Relaxed structures: amorphous Ti58Ca24La12W6

A learned potential made each cell by melting and quenching, and DFT then relaxed it at 0 K.

A cell of the glass, with its volume free (24 Ca, 12 La, 58 Ti and 6 W atoms), relaxed in r2SCAN:
100
Lattice="13.6847 0 0 0 13.6847 0 0 0 13.6847" pbc="T T T"
Ca 10.665 8.292 0.058
Ti 5.46 0.328 0.268
W 8.057 0.604 0.314
Ca 7.311 8.525 0.29
Ti 6.644 2.871 0.379
La 13.097 5.822 0.814
Ti 4.536 4.448 0.859
Ti 7.766 5.434 1.021
Ca 4.015 10.042 1.074
Ti 1.951 3.403 1.213
Ca 2.439 7.014 1.319
Ca 13.633 10.219 1.383
Ti 9.104 3.121 1.614
La 10.238 13.414 1.607
Ti 11.65 3.394 1.673
Ca 13.671 0.722 1.861
Ti 5.553 6.722 1.947
Ti 4.51 2.262 2.218
Ti 10.138 5.893 2.232
Ca 6.73 11.864 2.274
La 3.177 13.248 2.391
Ti 7.155 1.281 2.619
Ti 6.268 4.198 3.073
Ti 3.124 4.586 3.232
Ti 0.361 3.72 3.301
W 7.871 7.108 3.323
La 9.351 9.805 3.374
Ti 5.753 8.686 3.824
Ti 8.819 4.566 4.1
Ti 0.848 6.293 4.1
Ti 2.486 2.137 4.266
Ca 2.272 9.371 4.311
La 10.592 1.781 4.405
Ti 11.876 4.869 4.371
Ti 4.036 6.596 4.369
La 11.991 7.843 4.364
Ca 12.36 11.832 4.399
Ti 4.952 1.069 4.674
Ti 7.436 2.433 5.033
Ti 6.577 6.109 5.421
Ti 4.678 3.692 5.594
Ti 1.795 4.302 5.597
Ti 9.308 6.813 5.633
Ca 5.239 11.525 5.622
Ca 8.47 12.91 5.632
Ti 7.441 8.703 5.797
La 13.303 2.082 5.931
Ca 1.858 12.764 5.889
Ti 4.701 8.206 6.336
Ti 10.084 4.426 6.53
Ti 2.269 6.758 6.488
Ti 13.394 5.746 6.627
Ti 3.133 1.837 6.877
Ti 6.274 1.424 7.039
Ca 10.172 9.771 6.977
Ti 7.223 4.186 7.295
Ti 9.094 2.202 7.409
W 4.663 5.529 7.423
Ca 0.04 9.19 7.389
Ca 12.047 12.872 7.787
Ti 7.898 6.903 8.142
Ti 1.997 4.427 8.237
Ti 11.019 6.38 8.165
Ti 4.212 13.614 8.265
Ca 6.889 10.565 8.617
Ti 4.799 2.935 8.813
Ti 5.218 7.611 8.834
La 12.333 3.391 8.883
Ca 3.014 10.467 8.949
Ti 13.331 6.653 9.198
Ti 2.314 7.144 9.167
Ca 1.209 0.509 9.348
Ti 9.283 4.478 9.31
W 6.264 0.322 9.414
Ca 9.191 13.323 9.483
W 7.56 2.544 9.569
W 6.583 5.215 9.843
Ti 3.894 5.242 10.065
La 10.416 8.683 10.195
Ti 2.657 2.958 10.612
Ti 7.066 8.013 10.724
Ti 0.973 5.221 10.755
Ti 4.209 0.739 10.998
Ti 11.485 5.556 10.972
Ti 8.686 6.406 11.333
Ti 5.273 3.236 11.551
Ca 5.361 11.587 11.598
Ti 7.037 0.942 11.748
La 4.097 7.962 11.717
Ca 0.487 8.549 11.662
Ca 12.177 12.092 11.724
Ti 8.017 3.863 11.931
La 10.354 1.948 12.176
La 13.643 2.682 12.448
Ti 6.03 5.775 12.502
Ca 8.63 11.505 12.514
Ti 2.979 4.787 12.593
Ca 2.039 12.551 12.609
Ti 3.38 2.013 13.3
Ti 10.178 4.951 13.41

A cell of the glass, with its volume free (24 Ca, 12 La, 58 Ti and 6 W atoms), relaxed in r2SCAN:
100
Lattice="13.6954 0 0 0 13.6954 0 0 0 13.6954" pbc="T T T"
Ca 7.994 2.29 0.42
La 11.714 1.243 0.513
La 5.734 10.991 0.549
Ca 8.93 8.804 0.735
La 12.439 11.184 0.716
Ti 5.075 1.087 0.804
Ti 12.161 7.163 0.949
La 3.222 4.162 0.992
La 6.342 5.764 1.036
La 2.132 10.987 1.158
La 8.887 12.461 1.232
Ti 12.541 4.299 1.427
La 9.768 5.054 1.452
La 3.753 7.965 1.571
Ti 0.825 5.886 1.895
W 0.452 8.501 2.211
Ti 0.608 2.349 2.328
Ti 3.054 1.468 2.588
Ti 5.57 3.095 2.741
Ti 4.246 12.812 2.757
W 0.834 13.344 2.806
Ti 11.541 9.106 2.992
Ti 6.482 0.565 3.171
Ti 6.834 8.475 3.28
Ti 12.231 6.226 3.436
Ti 6.996 11.485 3.36
Ti 9.524 7.165 3.488
Ti 12.328 0.882 3.598
Ti 4.57 5.496 3.6
Ti 13.615 10.888 3.609
Ti 11.014 12.124 3.554
Ti 9.393 0.844 3.672
W 4.647 10.427 3.66
Ti 11.167 3.483 3.786
Ti 9.177 9.886 3.887
Ti 8.21 3.301 4.047
Ti 7.187 5.639 4.014
W 2.243 9.477 4.123
Ti 2.184 6.576 4.151
Ti 2.791 3.628 4.303
Ti 0.199 4.199 4.322
W 2.351 12.215 4.613
Ti 13.689 8.094 4.746
Ti 4.677 8.002 4.758
Ti 4.343 1.195 4.984
Ti 1.398 1.371 5.007
Ti 8.647 12.221 5.366
Ti 5.592 12.6 5.376
Ti 5.524 3.58 5.534
Ti 9.576 5.37 5.544
Ti 10.987 7.895 5.549
Ti 7.34 1.241 5.582
Ti 8.166 7.915 5.597
Ti 11.493 10.707 5.616
Ti 13.572 12.79 5.608
Ti 6.41 10.03 5.719
Ti 11.019 13.568 5.846
Ti 12.101 5.107 5.931
Ti 9.826 2.539 6.029
Ti 12.548 2.184 6.051
Ti 6.076 6.182 6.324
Ti 0.586 10.182 6.324
Ti 3.405 5.369 6.427
Ti 2.594 8.063 6.431
Ti 3.583 10.65 6.402
Ti 0.731 6.161 6.528
Ti 3.007 0.048 6.926
Ti 7.675 3.887 6.852
Ti 0.87 3.436 6.959
W 3.337 2.731 7.112
Ti 0.448 0.695 7.721
Ti 5.588 1.704 7.703
Ti 12.436 11.998 7.905
Ca 9.287 10.216 7.972
Ti 1.544 11.955 7.998
Ca 8.971 0.155 8.247
Ti 5.336 4.424 8.224
Ca 12.431 8.053 8.271
La 11.563 4.276 8.442
Ca 5.355 8.262 8.396
La 5.657 12.147 8.353
Ca 8.81 6.613 8.452
Ca 1.801 8.96 9.269
Ca 2.095 5.185 9.398
Ca 2.779 1.23 9.896
Ca 8.389 3.007 10.052
Ca 12.249 1.392 10.154
Ca 13.643 11.827 10.922
Ca 7.305 9.965 11.116
Ca 3.598 11.166 11.237
Ca 6.373 0.018 11.501
Ca 11.022 8.792 11.521
Ca 9.956 12.48 11.507
Ca 5.049 3.508 11.663
Ca 7.873 6.277 11.703
Ca 4.403 7.315 11.759
Ca 11.24 5.064 11.959
Ca 0.7 3.728 12.5
Ca 0.832 7.771 12.683
La 2.134 0.327 13.544

A cell of the glass, with its volume free (24 Ca, 12 La, 58 Ti and 6 W atoms), relaxed in r2SCAN:
100
Lattice="13.6617 0 0 0 13.6617 0 0 0 13.6617" pbc="T T T"
Ti 7.291 2.522 0.234
Ti 10.061 7.613 0.191
La 7.066 11.484 0.181
La 9.744 0.002 0.412
Ti 7.287 8.236 0.453
Ti 4.082 9.726 0.485
W 5.632 0.456 0.62
Ti 1.201 0.163 0.745
Ti 0.721 6.123 0.716
Ti 6.957 5.2 0.757
Ti 12.643 3.705 1.031
Ti 4.94 7.035 1.098
Ti 10.003 2.669 1.231
Ti 3.158 4.813 1.173
Ti 12.009 9.298 1.338
Ti 9.692 5.313 1.462
Ti 1.138 8.955 1.515
Ti 5.163 3.06 1.901
Ti 12.121 6.452 1.924
W 2.347 11.704 2.028
Ti 1.424 2.549 2.078
Ti 12.494 0.975 2.346
Ti 3.552 0.704 2.387
Ti 13.424 11.623 2.421
Ti 5.039 11.773 2.358
Ti 8.466 9.761 2.532
Ti 7.167 1.121 2.561
Ti 10.592 11.487 2.64
Ti 2.688 6.892 2.66
Ti 7.846 3.794 2.8
Ti 7.745 6.845 2.788
Ti 5.883 8.921 2.811
Ti 10.302 7.867 2.923
Ti 0.379 4.95 3.123
Ti 3.351 9.592 3.19
Ti 9.804 0.614 3.272
Ti 5.348 5.36 3.32
Ti 11.426 3.579 3.382
Ti 7.817 12.273 3.388
W 0.968 0.222 3.633
Ti 3.038 4.097 3.72
Ti 0.284 7.646 3.731
Ti 12.025 9.709 4.136
Ti 5.319 0.073 4.402
Ti 3.041 12.473 4.439
Ti 9.704 5.512 4.484
Ti 0.136 2.575 4.595
Ti 5.89 2.764 4.588
Ti 12.368 12.548 4.593
Ti 12.05 6.354 4.776
Ti 9.232 2.84 4.995
Ti 11.456 1.307 5.136
Ti 3.008 1.722 5.108
Ti 7.721 0.667 5.199
La 1.086 10.268 5.288
Ti 9.763 12.435 5.259
La 4.198 7.485 5.351
La 9.155 9.003 5.467
La 5.849 10.658 5.459
La 7.098 5.966 5.906
Ti 11.528 3.89 5.988
Ti 4.483 4.223 6.129
Ca 1.312 5.33 6.233
W 5.021 1.513 6.636
Ca 0.391 0.431 7.053
Ca 12.882 7.867 7.597
La 7.218 2.964 7.75
Ca 11.378 11.256 7.696
Ca 3.578 12.677 7.705
Ca 7.196 12.787 7.81
Ca 10.381 1.187 8.052
Ca 9.919 5.699 8.134
Ca 3.6 9.077 8.523
Ca 3.083 2.811 8.742
Ca 7.312 9.014 8.801
Ca 13.002 3.717 8.983
Ca 5.335 5.862 8.973
Ca 0.75 10.721 9.806
Ca 1.966 6.512 10.214
Ca 10.446 8.807 10.541
Ca 9.003 12.179 10.816
Ca 5.706 1.075 10.998
La 5.03 11.204 11.037
Ca 1.881 0.14 11.055
Ca 9.044 2.747 11.274
Ca 8.005 6.266 11.516
W 2.85 9.329 11.779
W 7.653 9.346 11.864
Ti 5.239 8.18 11.959
Ca 12.361 1.469 12.226
Ca 11.542 5.224 12.186
La 13.432 8.269 12.202
Ca 1.376 3.707 12.275
La 4.955 4.44 12.334
La 12.187 11.615 12.796
Ti 1.442 10.955 13.349
Ti 2.757 7.32 13.36
Ti 3.524 1.834 13.597
Ti 9.61 10.135 13.586
Ti 3.648 12.695 13.604

A cell of the glass, with its volume free (24 Ca, 12 La, 58 Ti and 6 W atoms), relaxed in r2SCAN:
100
Lattice="13.6152 0 0 0 13.6152 0 0 0 13.6152" pbc="T T T"
Ti 13.158 5.79 0.108
Ti 5.62 4.895 0.333
Ti 5.38 7.562 0.272
Ti 1.185 10.359 0.509
Ti 7.944 6.666 0.697
Ca 9.078 12.404 0.73
Ti 10.669 8.475 0.905
Ca 5.253 11.504 0.88
Ca 6.091 1.56 1.24
Ca 2.175 0.005 1.606
W 10.211 5.118 1.616
Ca 10.037 2.003 1.786
Ti 2.781 3.496 1.896
Ti 1.27 8.068 1.909
Ti 3.697 9.051 1.898
Ti 7.378 9.315 2.039
Ti 12.545 3.971 2.133
Ti 3.763 6.216 2.217
Ti 12.163 6.805 2.398
Ti 7.661 4.761 2.533
Ti 12.767 9.773 2.497
Ca 12.567 13.002 2.618
Ti 1.041 5.537 2.738
Ti 9.917 10.112 2.831
Ti 6.204 7.161 2.952
Ti 9.083 7.232 3.246
Ti 5.184 3.915 3.324
Ti 1.74 10.363 3.371
Ti 7.348 11.636 3.491
Ti 0.868 2.792 3.726
W 3.367 1.992 3.831
Ti 5.383 9.617 4.073
Ti 9.974 4.796 4.229
La 4.77 13.148 4.163
W 0.22 7.996 4.396
Ca 7.695 1.836 4.544
Ti 2.916 4.516 4.549
Ti 2.934 7.853 4.458
Ti 12.638 5.41 4.58
Ti 11.295 8.265 4.585
Ti 8.225 9.561 4.736
W 5.042 6.114 5.004
Ca 9.945 12.424 4.963
Ca 11.625 2.152 5.249
Ti 7.523 5.324 5.265
La 1.663 13.585 5.543
Ti 3.264 10.69 5.737
La 13.293 10.895 5.688
Ti 6.821 7.881 5.935
Ti 9.513 6.936 6.047
Ti 1.069 6.082 6.132
Ti 6.145 11.039 6.065
Ca 4.955 3.068 6.577
Ca 1.12 3.04 6.942
Ti 4.52 8.746 6.905
Ti 12.722 7.981 7.033
Ti 3.409 6.183 7.108
Ti 1.804 8.644 7.053
La 11.789 5.282 7.499
Ca 10.296 9.878 7.52
Ca 8.107 13.392 7.8
Ca 9.025 3.427 7.89
Ca 11.838 0.023 8.069
Ca 4.549 13.299 8.122
La 6.289 6.087 8.488
Ti 0.083 10.316 8.641
Ti 3.12 10.394 8.669
Ti 0.788 6.62 8.812
Ca 6.903 9.928 8.816
Ti 3.457 7.644 9.254
La 9.382 7.127 9.463
Ca 1.325 13.526 9.548
Ca 2.843 4.025 9.706
W 12.601 8.354 9.821
Ca 12.614 3.108 10.013
Ti 1.564 8.841 10.568
La 10.394 11.602 10.619
La 6.504 3.377 10.665
Ti 12.082 6.098 11.058
W 9.383 4.774 11.162
Ca 9.557 1.551 11.317
Ca 6.449 12.974 11.307
La 5.016 9.172 11.398
Ti 13.349 10.618 11.4
Ti 1.205 6.231 11.465
Ti 4.233 6.206 11.672
Ti 10.94 8.92 11.725
Ti 7.024 6.197 11.842
La 2.912 11.509 11.906
Ca 3.663 1.822 12.369
Ca 12.776 0.044 12.55
La 8.111 9.52 12.675
Ti 11.195 3.921 12.926
Ti 10.342 6.426 12.972
Ti 13.181 8.348 13.009
La 0.564 3.101 13.148
Ti 2.534 8.016 13.086
Ti 8.276 4.029 13.351
Ti 2.718 5.227 13.516
Ti 11.897 10.705 13.591

A cell of the glass, with its volume free (24 Ca, 12 La, 58 Ti and 6 W atoms), relaxed in r2SCAN:
100
Lattice="13.7277 0 0 0 13.7277 0 0 0 13.7277" pbc="T T T"
Ca 12.05 1.329 0.058
Ti 3.809 10.549 0.055
Ti 2.688 5.445 0.207
Ca 12.838 5.006 0.345
Ca 10.093 11.626 0.669
La 4.679 0.063 0.801
Ca 0.793 12.04 0.803
Ti 5.871 8.782 0.906
Ti 1.152 8.012 0.984
Ca 1.893 2.174 1.555
W 4.464 4.565 1.684
W 6.665 6.201 1.687
Ti 10.236 6.336 1.853
Ti 3.938 7.171 2.15
Ti 10.903 8.869 2.091
W 6.957 12.761 2.092
Ti 2.702 9.787 2.291
La 6.754 2.664 2.434
Ti 8.402 8.091 2.526
Ti 5.153 10.952 2.574
Ti 13.449 9.728 2.742
Ti 8.001 10.54 2.655
Ti 12.776 7.1 2.797
Ca 10.758 3.367 3.139
La 1.874 4.843 3.529
Ti 8.276 5.623 3.605
Ca 12.515 13.005 3.565
Ti 1.512 7.949 3.701
Ti 6.063 8.272 3.788
La 2.702 12.875 3.823
La 8.85 13.691 3.847
Ti 5.543 5.063 4.015
Ti 5.578 0.042 4.337
Ti 10.481 10.232 4.317
Ti 10.352 7.407 4.415
Ti 3.95 2.731 4.569
Ti 3.721 9.644 4.706
Ti 6.772 11.22 4.922
Ti 1.056 10.374 5.082
Ti 3.918 6.965 5.319
Ti 12.685 8.609 5.257
La 12.654 5.403 5.37
Ti 7.8 3.939 5.493
W 8.178 8.95 5.479
W 6.161 2.152 5.629
Ca 0.971 1.693 5.938
Ti 7.04 6.531 5.946
Ti 1.235 7.582 6.297
Ti 9.184 11.543 6.298
Ti 4.554 11.72 6.303
Ca 10.439 1.76 6.638
Ti 5.628 8.762 6.596
Ti 4.253 0.769 6.745
Ti 5.182 4.579 6.657
Ti 2.398 5.082 6.657
Ti 10.403 9.03 6.719
Ti 6.986 13.381 6.693
La 12.269 11.757 6.825
Ti 1.896 11.977 7.093
Ca 9.743 5.709 7.441
Ti 3.1 9.347 7.431
Ti 6.916 10.921 7.718
Ti 12.62 7.398 7.874
Ti 0.335 9.606 7.93
Ti 4.175 6.802 8.14
Ti 7.949 8.497 8.118
Ca 7.214 2.752 8.536
Ca 13.368 4.2 8.537
La 3.332 3.287 8.713
Ti 4.015 11.566 8.797
Ti 2.613 0.165 8.856
Ti 1.518 6.843 8.881
Ca 13.332 0.636 9.217
Ca 9.415 13.101 9.207
Ti 5.36 9.194 9.288
Ca 10.778 9.609 9.703
La 6.875 6.138 9.847
Ti 1.503 11.406 9.814
Ca 5.66 0.051 10.122
W 0.067 8.649 10.256
Ti 2.745 8.815 10.292
Ca 10.466 2.69 10.591
Ca 11.334 6.254 10.763
Ti 3.688 6.231 10.982
La 7.407 10.635 11.01
Ti 4.055 10.992 11.37
Ca 12.404 12.031 11.541
Ca 1.146 3.326 11.654
Ti 1.059 6.85 11.698
Ti 5.416 8.47 11.83
Ca 2.273 13.669 11.931
Ti 1.33 9.902 12.303
Ca 4.97 3.21 12.389
Ca 8.189 0.511 13.01
Ti 3.221 7.922 13.108
La 8.558 8.161 13.133
La 12.32 8.648 13.192
Ti 5.438 6.29 13.305
Ca 8.634 4.432 13.441
Ti 6.451 11.306 13.716

A cell of the glass, with its volume free (24 Ca, 12 La, 58 Ti and 6 W atoms), relaxed in r2SCAN:
100
Lattice="13.632 0 0 0 13.632 0 0 0 13.632" pbc="T T T"
Ca 6.765 2.781 0.174
Ti 2.044 8.671 0.408
La 9.629 5.691 0.532
Ti 6.784 11.121 0.553
La 10.82 2.206 0.898
Ti 2.523 5.91 0.894
W 2.352 11.414 0.89
La 0.551 0.534 0.977
Ti 5.812 6.015 1.037
Ti 9.085 10.215 1.028
Ti 13.619 10.52 0.951
Ti 11.439 8.565 1.188
W 6.375 8.644 1.274
Ti 11.358 11.463 1.335
La 3.406 2.617 1.52
Ti 12.664 4.868 1.73
Ti 0.286 7.204 2.148
Ti 3.982 7.848 2.102
Ti 4.707 10.812 2.185
W 8.674 7.82 2.429
Ti 6.306 13.292 2.469
Ti 3.297 13.13 2.732
Ti 8.351 1.614 2.791
Ti 7.372 4.477 2.78
Ti 11.752 0.067 2.91
W 2.038 10.02 2.985
Ti 9.04 12.485 2.987
Ti 4.336 5.23 3.228
Ti 10.501 3.849 3.345
Ti 1.588 4.594 3.308
Ti 0.422 12.054 3.318
Ti 13.056 2.603 3.386
Ti 11.137 7.122 3.419
Ti 12.993 9.357 3.433
Ti 10.25 10.008 3.386
Ti 7.344 10.163 3.433
Ti 6.392 7.135 3.74
Ti 5.75 2.154 3.773
Ti 1.743 1.238 3.995
Ti 2.181 7.477 4.071
Ti 12.961 5.296 4.263
Ti 4.363 9.493 4.428
Ti 8.894 5.705 4.48
Ti 10.146 1.088 4.709
Ti 11.325 12.1 4.786
Ti 5.69 11.915 4.912
W 8.186 2.954 5.01
W 8.913 8.276 5.001
Ti 2.832 11.88 5.029
Ti 7.478 0.236 5.066
Ti 3.581 3.332 5.086
Ti 6.069 4.632 5.24
Ti 4.044 0.573 5.351
Ti 4.507 6.933 5.557
Ti 0.801 10.247 5.553
Ti 9.075 11.039 5.642
Ti 0.901 3.326 5.712
Ti 0.055 7.683 5.675
Ti 11.567 9.621 5.812
Ti 2.12 5.643 5.919
Ca 13.554 0.091 6.043
Ti 6.485 9.005 6.009
La 11.638 2.989 6.199
Ti 5.879 2.177 6.528
Ti 7.37 6.581 6.492
Ti 2.6 8.393 6.645
Ca 10.978 6.32 6.733
Ti 4.421 10.698 6.976
Ti 7.001 11.276 7.381
Ti 5.442 13.262 7.485
La 8.869 0.36 7.677
Ca 2.695 1.858 7.941
La 8.402 3.786 7.928
Ca 4.498 4.947 8.138
La 1.885 11.756 8.139
La 9.141 8.834 8.235
Ca 11.514 11.801 8.307
Ca 0.517 5.084 8.676
Ca 13.286 8.708 8.683
Ca 5.656 8.237 8.947
Ca 12.678 1.749 9.269
Ca 5.934 1.563 10.192
Ca 4.879 11.4 10.244
Ca 2.663 7.728 10.407
Ca 10.737 5.906 10.479
Ca 8.294 11.881 10.527
Ca 9.608 2.366 11.13
Ca 6.884 5.357 11.124
Ca 2.154 0.629 11.289
Ca 1.306 10.728 11.639
Ca 3.453 4.281 11.76
Ca 11.201 9.675 11.86
Ca 12.052 13.07 11.961
Ca 7.648 8.619 12.146
Ca 13.591 3.451 12.463
La 13.581 6.864 12.746
Ti 4.415 7.379 13.012
Ti 4.509 9.831 13.249
La 4.726 13.206 13.488
La 8.835 13.298 13.591
